Relaxed point defects in ScHo2Cu3O6 (P63/mcm)

Each is one defect in a periodic cell, named by the atoms that it adds and removes. Nearby atoms may have rearranged, and its site needn't be the most stable one. Unless it was free, the lattice is the bulk crystal's, which may come from another functional.

Cu in place of one O atom (Cu19Ho12O35Sc6, charge +2, atomic moments summing to 0.7 μB), relaxed in r2SCAN:
72
Lattice="8.8439 5.1061 0 0 10.2121 0 0 0 11.3417" pbc="T T T"
Ho 5.869 6.803 0.014
Sc 5.89 10.195 -0.001
O 1.983 3.511 0.991
O 4.795 5.076 0.979
O 2.019 6.695 0.983
O 7.871 6.718 0.987
O 4.908 8.56 0.993
O 7.778 10.175 1.009
O 4.953 11.831 1.013
O 7.868 13.686 0.993
Cu 2.049 3.519 2.799
Cu 4.75 5.072 2.789
Cu 2.05 6.739 2.797
Cu 7.98 6.692 2.794
Cu 4.736 8.642 2.802
Cu 1.983 9.177 2.758
Cu 7.779 10.173 2.829
Cu 4.847 11.769 2.823
Cu 8.091 13.719 2.797
Cu 1.565 1.217 3.068
O 2.02 3.412 4.612
O 4.828 5.079 4.593
O 2.022 6.731 4.612
O 7.952 6.71 4.608
O 4.919 8.573 4.615
O 1.904 10.185 4.575
O 7.798 10.177 4.642
O 4.924 11.795 4.637
O 7.968 13.668 4.613
Sc 2.971 5.083 5.627
Ho 5.904 6.786 5.6
Sc 5.905 10.185 5.643
Ho 5.916 13.586 5.592
Ho 0.01 3.377 5.705
Ho 0.014 6.779 5.682
Ho 2.965 8.485 5.729
Sc 0.002 10.18 5.692
Ho 2.982 11.888 5.774
O 6.962 5.083 6.644
O 0.946 1.58 6.729
O 3.925 3.482 6.658
O 1.115 5.078 6.655
O 3.914 6.692 6.65
O 6.822 8.545 6.657
O 0.947 8.575 6.723
O 4.041 10.175 6.728
O 6.833 11.824 6.655
Cu 3.877 3.486 8.469
Cu 1.123 5.093 8.467
Cu 6.99 5.088 8.461
Cu 3.886 6.652 8.46
Cu 6.782 8.585 8.473
Cu 0.936 8.684 8.547
Cu 4.01 10.209 8.545
Cu 6.804 11.789 8.473
Cu 0.963 1.466 8.555
O 3.858 3.428 10.292
O 1.052 5.103 10.284
O 6.918 5.093 10.282
O 3.89 6.695 10.273
O 6.798 8.566 10.296
O 6.825 11.81 10.299
O 0.983 1.513 10.402
O 0.946 8.643 10.385
O 3.956 10.222 10.368
Ho 2.987 8.408 11.199
Ho 2.985 1.76 11.332
Sc 2.932 5.087 11.29
Sc 8.681 5.084 11.258
Ho 8.82 8.497 11.267
Ho 8.822 11.891 11.336
Ho 5.876 13.578 11.317

Cu in place of one O atom (Cu19Ho12O35Sc6, charge -2, atomic moments summing to 0.8 μB), loosely relaxed in r2SCAN:
72
Lattice="8.8439 5.1061 0 0 10.2121 0 0 0 11.3417" pbc="T T T"
Sc 5.904 10.175 0.004
Ho 5.874 6.754 0.178
Ho 2.944 11.902 0.238
Ho 8.831 11.885 0.245
O 2.159 6.679 0.942
O 1.903 3.52 1.015
O 4.797 4.964 0.979
O 7.919 6.715 1.007
O 4.871 8.562 0.977
O 7.723 10.052 0.996
O 5.052 11.845 0.998
O 7.689 13.731 0.951
Cu 1.389 9.072 2.088
Cu 4.789 4.954 2.791
Cu 8.144 6.708 2.813
Cu 1.396 6.763 2.817
Cu 4.775 8.721 2.79
Cu 8.075 10.65 2.822
Cu 4.694 11.836 2.838
Cu 8.171 13.14 2.826
Cu 2.087 3.249 2.858
Cu 2.314 10.968 2.898
O 4.839 5.056 4.598
O 8.022 6.792 4.629
O 4.904 8.67 4.606
O 1.973 3.544 4.694
O 2.163 6.769 4.651
O 7.757 10.116 4.661
O 1.903 10.204 4.721
O 5.02 11.889 4.676
O 7.839 13.829 4.662
Ho 0.024 6.845 5.409
Ho 5.915 6.843 5.441
Ho 2.968 1.732 5.617
Sc 2.964 5.156 5.654
Sc 0.033 10.224 5.664
Sc 5.929 10.244 5.651
Ho 0.014 3.449 5.798
Ho 5.936 3.432 5.753
Ho 2.956 8.534 5.76
O 3.888 3.505 6.711
O 1.082 5.212 6.685
O 6.95 5.24 6.659
O 4.016 6.74 6.66
O 6.776 8.54 6.664
O 0.908 8.557 6.714
O 4.052 10.272 6.737
O 6.917 11.844 6.664
O 0.983 1.646 6.76
Cu 3.783 3.421 8.511
Cu 1.059 5.202 8.499
Cu 6.956 5.253 8.464
Cu 4.041 6.649 8.462
Cu 6.72 8.5 8.476
Cu 0.867 8.575 8.537
Cu 6.927 11.754 8.475
Cu 1.01 1.493 8.572
Cu 4.004 10.286 8.553
O 3.763 3.348 10.324
O 1.018 5.125 10.308
O 6.9 5.161 10.269
O 3.979 6.62 10.272
O 6.749 8.48 10.294
O 6.89 11.744 10.291
O 1.022 1.468 10.414
O 0.883 8.558 10.363
O 3.935 10.251 10.376
Ho 2.97 8.374 11.097
Ho 5.865 13.548 11.131
Ho 8.813 8.479 11.22
Sc 8.686 5.037 11.312
Sc 2.897 5.052 11.328

Cu in place of one O atom (Cu19Ho12O35Sc6, charge -4, atomic moments summing to 0.7 μB), loosely relaxed in r2SCAN:
72
Lattice="8.8439 5.1061 0 0 10.2121 0 0 0 11.3417" pbc="T T T"
Sc 8.702 5.038 0.029
Sc 5.884 10.194 0.059
Ho 5.853 6.763 0.209
Ho 2.947 1.709 0.29
Ho 8.829 11.896 0.269
O 2.169 6.762 0.901
O 1.865 3.58 0.989
O 4.792 4.955 0.999
O 7.919 6.741 1.026
O 4.834 8.564 0.967
O 7.725 10.04 1.013
O 5.083 11.858 1.014
O 7.678 13.735 0.971
Cu 1.64 8.898 1.908
Cu 4.751 4.905 2.802
Cu 8.317 6.658 2.823
Cu 4.638 8.718 2.788
Cu 8.153 10.739 2.827
Cu 4.269 11.877 2.842
Cu 8.318 13.203 2.81
Cu 2.215 3.039 2.851
Cu 1.483 6.711 2.852
Cu 2.07 10.861 2.9
O 4.848 5.033 4.602
O 8.04 6.789 4.635
O 4.849 8.661 4.611
O 7.757 10.104 4.649
O 5.091 11.915 4.647
O 7.835 13.835 4.643
O 1.931 3.615 4.706
O 2.19 6.814 4.702
O 1.894 10.14 4.8
Ho 0.033 6.849 5.385
Ho 5.915 6.846 5.418
Ho 2.975 1.742 5.484
Sc 2.958 5.154 5.65
Sc 5.913 10.264 5.598
Sc 0.034 10.213 5.686
Ho 0.018 3.457 5.808
Ho 5.944 13.63 5.775
Ho 2.952 8.544 5.955
O 4.066 6.697 6.643
O 3.878 3.49 6.705
O 1.07 5.24 6.687
O 6.943 5.25 6.669
O 0.831 8.532 6.71
O 6.755 8.542 6.662
O 4.078 10.347 6.703
O 6.944 11.828 6.661
O 1 1.657 6.771
Cu 3.781 3.401 8.513
Cu 1.043 5.274 8.491
Cu 6.948 5.261 8.477
Cu 4.008 6.766 8.462
Cu 0.947 8.533 8.54
Cu 6.668 8.493 8.478
Cu 3.967 10.228 8.538
Cu 6.949 11.744 8.472
Cu 1.053 1.487 8.586
O 3.763 3.363 10.33
O 1.005 5.163 10.299
O 6.912 5.173 10.29
O 4.046 6.541 10.278
O 6.726 8.477 10.302
O 6.898 11.744 10.292
O 1.024 1.465 10.433
O 0.839 8.568 10.383
O 3.957 10.309 10.388
Ho 2.989 8.386 10.837
Ho 5.862 13.54 11.142
Ho 8.813 8.491 11.204
Sc 2.895 5.072 11.339

Cu in place of one Ho atom (Cu19Ho11O36Sc6, charge -2), relaxed in r2SCAN:
72
Lattice="8.8439 5.1061 0 0 10.2121 0 0 0 11.3417" pbc="T T T"
Sc 2.951 5.095 0.016
Ho 6.008 6.865 0.042
Sc 5.89 10.253 0.047
Ho 8.839 11.749 0.037
Sc 8.825 15.292 0.023
Ho 2.848 1.79 0.062
O 4.906 5.136 0.991
O 4.94 8.593 1.046
O 1.872 10.195 1.036
O 4.914 11.898 0.993
O 7.895 13.637 0.988
O 7.849 6.486 1.108
O 2.029 6.75 1.056
O 2.328 3.556 1.17
O 7.56 10.431 1.161
Cu 4.809 5.093 2.799
Cu 1.831 10.133 2.844
Cu 4.974 11.834 2.797
Cu 7.908 13.7 2.797
Cu 2.15 3.565 2.933
Cu 7.907 6.594 2.882
Cu 2.06 6.729 2.87
Cu 4.913 8.617 2.857
Cu 7.631 10.271 2.926
O 4.788 5.07 4.627
O 4.969 11.814 4.619
O 7.894 13.673 4.624
O 1.931 3.49 4.73
O 2.037 6.746 4.694
O 7.939 6.756 4.693
O 4.874 8.59 4.674
O 1.884 10.121 4.663
O 7.782 10.134 4.729
Ho 5.879 6.79 5.558
Ho 2.939 11.892 5.564
Ho 8.84 11.891 5.616
Ho 5.885 13.6 5.649
Sc 8.832 15.29 5.648
Sc 2.934 5.091 5.697
Sc 5.877 10.195 5.667
Ho 2.935 8.491 5.82
Ho 8.829 8.486 5.834
O 6.938 5.103 6.636
O 0.983 1.549 6.654
O 3.881 3.432 6.651
O 1.064 5.136 6.724
O 3.93 6.687 6.713
O 6.745 8.539 6.666
O 0.877 8.554 6.714
O 4.007 10.253 6.71
O 6.83 11.833 6.652
Cu 0.971 1.476 8.462
Cu 3.882 3.471 8.469
Cu 1.121 5.09 8.544
Cu 6.984 5.099 8.458
Cu 3.933 6.696 8.539
Cu 0.878 8.58 8.54
Cu 6.687 8.669 8.471
Cu 4.036 10.264 8.541
Cu 6.8 11.809 8.469
Cu 8.578 8.113 10.164
O 0.963 1.547 10.267
O 3.89 3.473 10.275
O 1.159 5.116 10.329
O 6.97 5.111 10.265
O 3.952 6.763 10.342
O 0.927 8.52 10.342
O 6.763 8.693 10.278
O 3.969 10.258 10.348
O 6.838 11.837 10.276
Ho 5.902 3.411 11.299
Ho 2.945 8.512 11.306

Cu in place of one Ho atom (Cu19Ho11O36Sc6, charge -1, atomic moments summing to 1 μB), loosely relaxed in r2SCAN:
72
Lattice="8.8439 5.1061 0 0 10.2121 0 0 0 11.3417" pbc="T T T"
Sc 2.949 5.049 0.036
Ho 5.975 6.833 0.042
Ho 8.813 11.762 0.039
Sc 8.813 15.289 0.023
Ho 2.88 1.755 0.067
Sc 5.888 10.244 0.054
O 4.875 5.113 0.987
O 2.005 6.701 1.019
O 4.937 8.577 1.002
O 1.86 10.183 0.998
O 4.93 11.887 0.993
O 7.887 13.639 0.984
O 7.865 6.552 1.077
O 2.303 3.512 1.155
O 7.562 10.428 1.156
Cu 4.774 5.083 2.8
Cu 2.04 6.674 2.843
Cu 4.952 8.632 2.813
Cu 1.822 10.167 2.806
Cu 4.979 11.821 2.804
Cu 7.9 13.688 2.797
Cu 2.158 3.553 2.923
Cu 7.933 6.636 2.865
Cu 7.622 10.301 2.925
O 4.791 5.1 4.625
O 4.916 8.598 4.639
O 1.881 10.165 4.628
O 4.951 11.811 4.624
O 7.909 13.675 4.622
O 1.947 3.491 4.722
O 2.012 6.733 4.668
O 7.926 6.764 4.68
O 7.775 10.16 4.727
Ho 5.877 6.806 5.601
Ho 2.942 11.899 5.607
Ho 5.883 13.604 5.612
Sc 8.841 15.303 5.636
Sc 2.937 5.102 5.69
Ho 2.938 8.501 5.731
Sc 5.876 10.206 5.676
Ho 8.838 11.904 5.662
Ho 8.83 8.503 5.78
O 3.895 3.453 6.649
O 6.947 5.098 6.634
O 0.962 1.572 6.667
O 1.07 5.135 6.739
O 3.907 6.717 6.705
O 0.91 8.582 6.705
O 6.766 8.556 6.715
O 4.002 10.229 6.714
O 6.813 11.854 6.659
Cu 0.941 1.508 8.47
Cu 3.88 3.485 8.464
Cu 6.99 5.093 8.455
Cu 3.904 6.689 8.528
Cu 0.888 8.589 8.531
Cu 6.766 8.654 8.527
Cu 4.034 10.238 8.543
Cu 6.787 11.817 8.471
Cu 1.093 5.045 8.55
O 0.952 1.605 10.276
O 3.872 3.463 10.271
O 6.973 5.122 10.261
O 3.914 6.721 10.331
O 0.908 8.513 10.332
O 6.894 8.665 10.332
O 3.979 10.232 10.347
O 6.83 11.822 10.277
O 1.014 4.905 10.353
Cu 8.778 8.322 10.472
Ho 5.898 3.406 11.278
Ho 2.93 8.489 11.296

Cu in place of one Sc atom (Cu19Ho12O36Sc5, charge -2), loosely relaxed in r2SCAN:
72
Lattice="8.8439 5.1061 0 0 10.2121 0 0 0 11.3417" pbc="T T T"
Ho 0.002 3.362 0.026
Sc 2.952 5.103 -0.001
Ho 0.003 6.846 0.027
Ho 2.914 8.527 0.009
O 4.826 5.095 1.03
O 4.972 8.595 0.994
O 7.756 10.209 1.033
O 4.965 11.832 0.984
O 2.026 3.48 1.057
O 2.02 6.719 1.061
O 7.814 6.864 1.093
O 2.069 10.221 1.09
O 7.813 13.567 1.081
Cu 4.76 5.105 2.832
Cu 4.984 8.634 2.803
Cu 7.72 10.212 2.847
Cu 4.984 11.795 2.794
Cu 2.042 3.532 2.866
Cu 2.039 6.681 2.867
Cu 7.864 6.807 2.876
Cu 1.979 10.211 2.872
Cu 7.863 13.616 2.869
O 4.943 8.584 4.629
O 4.95 11.834 4.616
O 2.002 3.493 4.684
O 4.802 5.115 4.651
O 2.01 6.726 4.687
O 7.918 6.742 4.689
O 1.883 10.203 4.684
O 7.789 10.214 4.667
O 7.925 13.679 4.682
Ho 5.893 6.81 5.646
Sc 5.892 10.215 5.631
Ho 5.893 13.613 5.621
Ho 0 3.409 5.705
Sc 2.948 5.106 5.704
Ho 0.001 6.806 5.707
Ho 2.951 8.511 5.689
Sc 0.003 10.212 5.676
Ho 2.954 11.913 5.656
O 6.952 5.1 6.646
O 0.952 1.625 6.669
O 3.905 3.474 6.675
O 1.075 5.107 6.722
O 3.901 6.733 6.706
O 0.942 8.591 6.674
O 6.811 8.592 6.66
O 4.033 10.22 6.662
O 6.81 11.842 6.657
Cu 0.979 1.701 8.483
Cu 3.861 3.533 8.495
Cu 1.122 5.105 8.544
Cu 6.873 5.106 8.46
Cu 3.864 6.682 8.533
Cu 0.987 8.504 8.482
Cu 6.806 8.642 8.476
Cu 4.086 10.211 8.477
Cu 6.807 11.782 8.473
O 6.795 5.11 10.237
O 1.004 1.763 10.268
O 3.875 3.493 10.308
O 3.877 6.723 10.341
O 1.027 8.424 10.262
O 6.848 8.599 10.286
O 4.03 10.207 10.285
O 6.85 11.823 10.283
O 1.077 5.104 10.353
Ho 2.915 1.684 11.324
Cu 8.839 5.117 11.335
Ho 5.935 6.787 11.328
Sc 5.902 10.211 11.335
Ho 5.933 13.635 11.311

Cu in place of one Sc atom (Cu19Ho12O36Sc5, charge -1, atomic moments summing to 1 μB), relaxed in r2SCAN:
72
Lattice="8.8439 5.1061 0 0 10.2121 0 0 0 11.3417" pbc="T T T"
Cu -0.001 0.001 0.002
Ho 0 6.854 0.015
Ho 8.842 8.464 0.034
Sc 5.913 10.213 0
Ho 2.94 11.889 0.023
Ho 2.938 8.539 0.064
O 4.815 5.102 0.991
O 7.89 6.658 0.984
O 5.005 8.577 1.002
O 7.787 10.216 1.043
O 4.995 11.85 0.992
O 7.897 13.768 0.974
O 2.008 3.475 1.052
O 1.997 6.725 1.056
O 2.151 10.226 1.171
Cu 4.747 5.11 2.794
Cu 7.942 6.635 2.792
Cu 4.972 8.643 2.811
Cu 4.949 11.78 2.801
Cu 7.955 13.791 2.784
Cu 2.033 3.502 2.873
Cu 2.03 6.694 2.873
Cu 2.013 10.226 2.944
Cu 7.75 10.212 2.861
O 4.789 5.117 4.607
O 7.938 6.742 4.617
O 4.92 8.6 4.634
O 4.916 11.809 4.624
O 7.953 13.677 4.608
O 2.011 3.468 4.694
O 2.014 6.744 4.693
O 1.898 10.208 4.748
O 7.791 10.212 4.677
Ho 5.899 13.611 5.545
Ho 5.895 6.809 5.587
Sc 5.892 10.21 5.65
Ho 2.949 1.702 5.742
Ho 0.002 3.395 5.697
Sc 2.953 5.109 5.69
Ho 0.004 6.815 5.702
Ho 2.95 8.505 5.747
Sc 0.002 10.211 5.669
O 6.941 5.095 6.57
O 0.917 1.623 6.733
O 3.94 3.494 6.665
O 1.073 5.104 6.718
O 3.928 6.718 6.703
O 0.919 8.589 6.736
O 6.813 8.569 6.657
O 4.049 10.211 6.717
O 6.808 11.865 6.65
Cu 6.837 5.099 8.375
Cu 3.894 3.537 8.481
Cu 1.094 5.102 8.539
Cu 3.874 6.673 8.525
Cu 6.817 8.628 8.476
Cu 4.095 10.209 8.531
Cu 6.814 11.811 8.471
Cu 0.893 1.525 8.557
Cu 0.908 8.684 8.56
O 6.705 5.108 10.15
O 3.848 3.483 10.298
O 1.044 5.102 10.349
O 3.841 6.741 10.335
O 6.866 8.597 10.295
O 4.038 10.203 10.332
O 6.864 11.83 10.291
O 0.928 1.562 10.367
O 0.947 8.65 10.371
Ho 5.907 3.432 11.27
Sc 2.937 5.102 11.339
Ho 5.909 6.781 11.272

Sc in place of one O atom (Cu18Ho12O35Sc7, charge +1), loosely relaxed in r2SCAN:
72
Lattice="8.8439 5.1061 0 0 10.2121 0 0 0 11.3417" pbc="T T T"
Sc 8.69 5.17 0.005
Ho 5.847 6.819 0.015
Sc 5.903 10.207 0.024
Sc 3.012 4.961 0.101
Ho 2.943 8.497 0.116
Ho 8.805 11.969 0.145
O 2 3.308 0.885
O 4.946 4.982 0.87
O 4.947 11.913 0.862
O 7.667 13.767 0.932
O 7.838 6.805 1.013
O 4.968 8.592 1.072
O 7.763 10.196 1.069
O 1.551 7.569 1.594
Cu 1.805 10.988 2.271
Cu 2.273 6.048 2.607
Cu 4.406 5.003 2.722
Cu 4.91 11.855 2.691
Cu 7.511 13.815 2.738
Cu 2.158 3.566 2.75
Cu 8.106 6.676 2.822
Cu 4.932 8.615 2.89
Cu 7.845 10.186 2.888
Sc 1.237 8.526 3.356
O 5.027 11.781 4.512
O 8.193 13.645 4.464
O 1.959 3.398 4.612
O 4.965 5.102 4.557
O 1.931 7.04 4.602
O 1.91 9.992 4.633
O 8.013 6.712 4.658
O 4.891 8.563 4.711
O 7.888 10.214 4.71
Sc 3.008 5.087 5.357
Ho 2.987 11.848 5.454
Ho 5.923 13.586 5.54
Ho 5.937 6.773 5.599
Sc 5.942 10.189 5.607
Ho 0.075 3.385 5.759
Sc 0.064 10.235 5.765
Ho 0.049 6.758 5.9
Ho 3.037 8.492 6.053
O 3.932 3.445 6.468
O 7.01 5.022 6.602
O 1.072 1.571 6.673
O 1.212 5.104 6.731
O 3.943 6.603 6.713
O 6.848 8.563 6.659
O 4.096 10.314 6.719
O 6.816 11.854 6.657
O 0.923 8.594 6.838
Cu 3.828 3.548 8.288
Cu 7.079 5.133 8.41
Cu 0.941 1.469 8.48
Cu 6.799 8.635 8.47
Cu 4.095 10.222 8.537
Cu 6.84 11.738 8.471
Cu 1.27 5.213 8.589
Cu 3.774 6.588 8.559
Cu 0.904 8.715 8.649
O 3.809 3.489 10.118
O 6.968 5.219 10.209
O 0.885 1.569 10.3
O 6.804 8.598 10.288
O 6.918 11.758 10.283
O 1.122 5.258 10.444
O 3.728 6.747 10.429
O 3.986 10.11 10.35
O 0.946 8.695 10.474
Ho 5.875 3.406 10.999
Ho 2.965 1.726 11.095
Ho 8.828 8.546 11.291

Sc in place of one O atom (Cu18Ho12O35Sc7, charge +3), relaxed in r2SCAN:
72
Lattice="8.8439 5.1061 0 0 10.2121 0 0 0 11.3417" pbc="T T T"
Sc 5.884 10.267 0.007
Ho 2.943 8.57 0.111
Ho 8.791 12.015 0.1
O 4.802 5.098 0.9
O 4.958 11.97 0.899
O 7.708 13.835 0.935
O 2.004 3.549 0.97
O 7.846 6.809 0.984
O 4.971 8.635 1.058
O 7.757 10.256 1.054
O 1.709 7.264 1.549
Cu 2.271 10.653 2.433
Cu 4.758 5.06 2.709
Cu 4.841 11.788 2.703
Cu 7.582 13.857 2.733
Cu 2.056 3.489 2.782
Cu 2.406 5.935 2.805
Cu 7.98 6.696 2.797
Cu 4.875 8.69 2.878
Cu 7.788 10.205 2.876
Sc 1.284 8.342 3.318
O 8.228 13.569 4.445
O 4.826 5.077 4.523
O 1.923 9.915 4.531
O 4.99 11.755 4.517
O 2.017 3.455 4.593
O 7.993 6.681 4.62
O 1.976 6.892 4.598
O 4.875 8.556 4.699
O 7.855 10.207 4.696
Ho 2.985 11.826 5.496
Ho 5.913 13.549 5.511
Ho 5.933 6.766 5.558
Sc 5.928 10.163 5.623
Ho 0.035 3.358 5.691
Sc 3.008 5.032 5.653
Sc 0.051 10.187 5.717
Ho 0.02 6.727 5.913
Ho 3.038 8.476 6.037
O 3.952 3.388 6.541
O 6.989 4.996 6.548
O 1.044 1.544 6.643
O 6.841 8.522 6.648
O 6.793 11.852 6.646
O 1.175 5.046 6.729
O 3.965 6.595 6.733
O 4.066 10.287 6.723
O 0.928 8.575 6.815
Cu 3.852 3.466 8.359
Cu 7.02 5.11 8.37
Cu 0.985 1.515 8.478
Cu 6.802 8.618 8.466
Cu 4.029 10.286 8.548
Cu 6.806 11.814 8.465
Cu 1.181 5.187 8.557
Cu 3.808 6.656 8.561
Cu 0.92 8.713 8.639
O 3.792 3.524 10.175
O 6.918 5.234 10.183
O 0.927 1.643 10.317
O 6.802 8.654 10.288
O 6.877 11.844 10.279
O 1.058 5.278 10.386
O 3.743 6.832 10.395
O 3.951 10.223 10.369
O 0.953 8.724 10.472
Ho 5.859 3.443 11.08
Ho 2.948 1.78 11.246
Sc 2.965 5.063 11.212
Sc 8.672 5.216 11.238
Ho 5.848 6.899 11.321
Ho 8.801 8.587 11.302

Sc in place of one O atom (Cu18Ho12O35Sc7, charge +5), loosely relaxed in r2SCAN:
72
Lattice="8.8439 5.1061 0 0 10.2121 0 0 0 11.3417" pbc="T T T"
Ho 5.835 6.872 0.025
Sc 5.875 10.227 0.053
Ho 8.79 11.991 0.121
O 4.771 5.064 0.924
O 7.745 13.847 0.937
O 2.017 3.502 0.951
O 7.868 6.745 0.957
O 4.86 8.597 1.047
O 4.899 11.914 0.97
O 7.768 10.215 1.059
O 1.749 7.493 1.52
Cu 4.801 5.003 2.72
Cu 2.792 6.3 2.705
Cu 7.473 13.745 2.734
Cu 2.081 3.523 2.758
Cu 7.919 6.724 2.765
Cu 5.01 11.901 2.784
Cu 4.9 8.527 2.866
Cu 7.791 10.21 2.879
Cu 1.391 1.243 3.263
Sc 1.187 8.338 3.325
O 1.876 9.966 4.388
O 8.187 13.545 4.449
O 4.869 5.053 4.514
O 1.975 6.924 4.528
O 2.034 3.399 4.562
O 8.024 6.682 4.576
O 5.017 11.764 4.587
O 4.918 8.542 4.679
O 7.891 10.204 4.699
Ho 5.966 13.539 5.54
Sc 3.023 5.04 5.583
Ho 5.954 6.767 5.562
Sc 5.974 10.155 5.623
Ho 0.053 3.362 5.72
Sc 0.047 10.18 5.749
Ho 3.061 11.87 5.655
Ho 0.03 6.709 5.938
Ho 3.071 8.464 5.966
O 3.973 3.448 6.547
O 7.011 5.019 6.543
O 1.049 1.529 6.65
O 1.221 5.037 6.72
O 3.961 6.598 6.652
O 6.867 8.505 6.66
O 0.973 8.586 6.749
O 4.101 10.234 6.716
O 6.826 11.829 6.694
Cu 3.875 3.523 8.357
Cu 6.961 5.098 8.354
Cu 0.994 1.466 8.482
Cu 3.843 6.57 8.473
Cu 6.798 8.599 8.481
Cu 4.057 10.249 8.535
Cu 6.811 11.775 8.516
Cu 1.22 5.179 8.557
Cu 0.919 8.723 8.57
O 3.822 3.467 10.169
O 6.806 5.196 10.159
O 0.942 1.588 10.328
O 3.809 6.718 10.305
O 6.777 8.616 10.314
O 6.866 11.812 10.336
O 1.074 5.275 10.398
O 0.916 8.704 10.408
O 3.955 10.214 10.356
Sc 8.577 5.173 11.068
Ho 2.976 1.794 11.182
Ho 5.854 3.389 11.162
Sc 2.978 5.005 11.177
Ho 2.972 8.442 11.181
Ho 8.801 8.566 11.271

Sc in place of one O atom (Cu18Ho12O35Sc7, charge -1), loosely relaxed in r2SCAN:
72
Lattice="8.8439 5.1061 0 0 10.2121 0 0 0 11.3417" pbc="T T T"
Sc 8.736 5.257 0.071
Sc 5.888 10.307 0.054
Ho 8.819 12.044 0.091
Ho 2.974 1.855 0.151
Ho 3.026 8.612 0.159
O 4.813 5.146 0.89
O 5.085 12.008 0.919
O 1.966 3.746 1.017
O 7.829 6.896 0.976
O 5.08 8.66 1.016
O 7.722 13.809 0.958
O 7.797 10.29 1.071
O 1.837 6.917 1.473
Cu 2.128 10.477 2.362
Cu 1.693 5.155 2.528
Cu 4.734 5.057 2.7
Cu 4.224 11.675 2.709
Cu 2.082 2.618 2.798
Cu 8.784 6.281 2.755
Cu 7.891 13.957 2.776
Cu 4.119 9.102 2.86
Cu 7.927 10.295 2.885
Sc 1.619 8.11 3.185
O 1.95 3.676 4.5
O 4.815 5.092 4.514
O 5.078 11.798 4.522
O 7.971 6.719 4.55
O 8.068 13.575 4.578
O 2.012 6.878 4.748
O 4.863 8.611 4.666
O 1.896 9.801 4.694
O 7.854 10.243 4.692
Ho 2.964 11.846 5.304
Ho 5.931 6.824 5.453
Ho 5.893 13.574 5.538
Ho 0.045 3.362 5.635
Sc 2.968 5.09 5.61
Sc 0.052 10.2 5.602
Sc 5.887 10.21 5.581
Ho 0.018 6.785 5.902
Ho 3.019 8.519 6.1
O 3.877 3.4 6.535
O 6.968 5.082 6.545
O 1.059 1.589 6.615
O 6.85 8.547 6.625
O 1.135 5.052 6.741
O 4.02 6.616 6.734
O 4.049 10.363 6.716
O 6.794 11.859 6.668
O 0.89 8.585 6.902
Cu 3.788 3.449 8.369
Cu 7.025 5.17 8.366
Cu 6.845 8.656 8.446
Cu 1.072 1.562 8.48
Cu 1.152 5.188 8.55
Cu 6.823 11.822 8.472
Cu 3.886 6.672 8.551
Cu 3.98 10.407 8.553
Cu 0.918 8.739 8.713
O 3.783 3.546 10.21
O 6.984 5.245 10.188
O 6.85 8.711 10.256
O 6.921 11.88 10.274
O 1.011 1.66 10.353
O 1.052 5.316 10.356
O 3.788 6.872 10.369
O 3.927 10.315 10.397
O 1.004 8.753 10.54
Ho 5.879 3.48 11.098
Sc 2.959 5.15 11.227
Ho 5.909 6.935 11.323
Ho 8.821 8.589 11.306

Sc in place of one O atom (Cu18Ho12O35Sc7, charge -3), loosely relaxed in r2SCAN:
72
Lattice="8.8439 5.1061 0 0 10.2121 0 0 0 11.3417" pbc="T T T"
Ho 5.887 6.877 0.028
Ho 2.999 1.819 0.131
Sc 2.997 5.051 0.102
Sc 8.729 5.244 0.123
Ho 3.001 8.585 0.118
Sc 5.898 10.267 0.084
Ho 8.815 12.021 0.106
O 1.85 3.533 0.76
O 4.957 5.066 0.87
O 5.135 11.98 0.89
O 7.843 6.918 0.964
O 5.048 8.616 1.039
O 7.825 10.225 1.043
O 7.704 13.791 0.954
O 1.681 7.293 1.488
Cu 2.19 10.735 2.365
Cu 4.229 4.701 2.701
Cu 2.153 5.752 2.713
Cu 4.26 11.876 2.716
Cu 2.324 3.105 2.758
Cu 8.797 6.26 2.794
Cu 4.093 9.253 2.812
Cu 7.774 13.977 2.771
Cu 7.979 10.203 2.868
Sc 1.51 8.432 3.206
O 4.964 5.042 4.539
O 5.121 11.789 4.549
O 7.983 6.751 4.602
O 1.961 6.965 4.617
O 4.835 8.602 4.62
O 8.067 13.607 4.561
O 7.87 10.15 4.689
O 1.847 3.417 4.76
O 1.894 9.875 4.755
Ho 2.968 11.829 5.297
Sc 2.98 5.029 5.36
Ho 5.903 6.796 5.418
Sc 5.889 10.181 5.549
Sc 0.022 10.223 5.627
Ho 5.904 13.568 5.587
Ho 0.03 3.336 5.845
Ho 0.029 6.755 5.797
Ho 3.016 8.479 6.081
O 3.903 3.403 6.525
O 6.976 5.094 6.582
O 6.742 8.518 6.645
O 1.032 1.505 6.707
O 1.171 5.128 6.725
O 3.973 6.578 6.703
O 4.066 10.31 6.723
O 6.835 11.809 6.662
O 0.877 8.538 6.858
Cu 3.807 3.491 8.359
Cu 7.062 5.174 8.392
Cu 6.696 8.657 8.447
Cu 1.047 1.418 8.539
Cu 1.248 5.293 8.54
Cu 3.818 6.606 8.547
Cu 6.859 11.744 8.463
Cu 4.038 10.322 8.554
Cu 0.907 8.726 8.662
O 3.817 3.505 10.201
O 7.015 5.247 10.2
O 6.757 8.677 10.241
O 6.944 11.815 10.258
O 1.007 1.545 10.367
O 1.114 5.376 10.357
O 3.761 6.803 10.396
O 3.96 10.263 10.383
O 0.973 8.748 10.489
Ho 5.895 3.454 11.036
Ho 8.814 8.566 11.165
